Tetragonal La2VAsO8 from first principles

La2VAsO8 was derived from Y2VAsO8 (I-4m2; itself a constructed crystal) by replacing Y by Sc, then replacing Sc by La.

HSE06: hybrid DFT (VASP), gave the structure
r2SCAN: meta-GGA DFT (VASP), relaxed for itself
PBEsol+U: local-orbital DFT (SIESTA; U = 3.5 eV on V 3d), relaxed for itself

Computing times, on virtual CPUs of a shared Intel Xeon server
Method | k-points | One run
HSE06 (VASP) | 2×2×2 | not given
r2SCAN (VASP) | 6×6×6 | not given
PBEsol+U (SIESTA) | 6×6×6 | 2 min on 4 CPUs
M11-L (VASP) | 6×6×6 | not given
DSH (VASP) | 3×3×3 | not given
HSE06+BSE (VASP) | 5×5×5 | not given
One run is the wall time to compute the 12-atom cell from scratch, at fixed geometry with those k-points, plus any analysis of its bands, orbitals and charges, which differs between methods. One run of DSH (VASP) leaves out the run for its permittivity. Semilocal runs correct the energies, forces and stresses of HSE06 (VASP) for a coarse k-mesh, and a single run's time leaves them out. The time of a method with +BSE in its name includes its semilocal bands and screening, but not the run whose gap it borrows.

Optical values are for the mean permittivity over polarisations, from direct transitions, broadened by 0.1 eV or more, and lack excitons, local fields and phonons. They have a k-mesh of their own (12×12×12), which can leave them a few per cent off. For HSE06 they come from its own bands, often on a coarser mesh. The onset of absorption is not the band gap. In tests on known crystals, it was typically 23% too low in PBEsol and 8% too low in r2SCAN, but 9% too high with the hybrid HSE06. In tests on transparent crystals, the index at 589 nm was typically 11% too high in PBEsol and 6% too high in r2SCAN, and 3 or 4% off with the hybrid HSE06. The HSE06 k-mesh is coarse, which can put its gap about 0.1 eV off.

data_La2VAsO8
_symmetry_space_group_name_H-M 'I-4m2'
_symmetry_Int_Tables_number 119
_cell_length_a 7.431
_cell_length_b 7.431
_cell_length_c 6.536
_cell_angle_alpha 90
_cell_angle_beta 90
_cell_angle_gamma 90
loop_
_atom_site_label
_atom_site_fract_x
_atom_site_fract_y
_atom_site_fract_z
O1 0.1765 0 0.3338
O2 0 0.3239 0.0854
V1 0 0 0.5
As1 0 0.5 0.25
La1 0 0 0
La2 0.5 0 0.25

At 0 K, the machine-learned potential PET-MAD-S 1.6 finds no imaginary vibration at the zone centre.

Property | Method and value
Band gap (eV) | HSE06 gives 5.21, r2SCAN gives 3.86, PBEsol+U gives 3.62
Formation energy (eV/atom) | HSE06 gives −2.875, r2SCAN gives −2.987
Volume per atom (Å³) | HSE06 gives 15.04, r2SCAN gives 15.10, PBEsol+U gives 15.13
Onset of strong absorption (10 per μm), in eV | HSE06 gives 5.57, r2SCAN gives 4.20
Reflectance at 589 nm (%) | HSE06 gives 9.4, r2SCAN gives 11.7

In HSE06 the gap is nearly direct; the valence edge is mainly O p; the conduction edge is mainly V d. The hybrid DSH in the program VASP disagrees on the band gap, giving 6.84 eV. Excitons were added by the Bethe-Salpeter equation (HSE06+BSE, in VASP), on PBEsol bands moved rigidly to the gap of HSE06. The equation's k-mesh and limited bands can put its refractive index 5% off, or 10% near the absorption edge. HSE06's gap is often 1 to 3 eV too narrow in a wide-gap crystal, and about 1 eV in a thin film, which puts the excitons too low by as much, and an index up to 15% too high. In HSE06+BSE, the mean refractive index at 589 nm is 1.99.